Relaxed surfaces of PdAs2 (Pnnm)

Miller indices refer to the conventional cell with roughly a = 4.9 Å, b = 6.1 Å, c = 3.8 Å. A slab's termination, or an adsorbate's site, needn't be the most stable one. Unless it was free, the lattice is the bulk crystal's, which may come from another functional.

A (101) slab with O2H added as an adsorbate (As12HO2Pd6), relaxed in RPBE with the first 10 atoms held:
21
Lattice="6.1557 0 0 0 6.2875 0 0 0 21.6361" pbc="T T F"
As 5.352 0.949 6.103
As 3.882 4.093 6.103
Pd 3.117 0.074 6.806
Pd 6.116 3.218 6.806
As 2.351 2.448 7.083
As 0.727 5.592 7.083
As 5.361 2.559 9.05
As 3.872 5.702 9.05
Pd 3.078 1.734 9.568
Pd 0 4.877 9.568
As 0.79 0.914 10.099
As 2.292 4.067 10.091
As 5.312 4.74 12.069
As 3.779 1.543 12.155
Pd 6.149 0.765 12.476
Pd 2.986 3.955 12.486
As 0.731 3.053 13.044
As 2.236 6.219 13.196
O 0.396 3.016 14.888
O 0.713 4.301 15.55
H 5.964 4.624 15.736
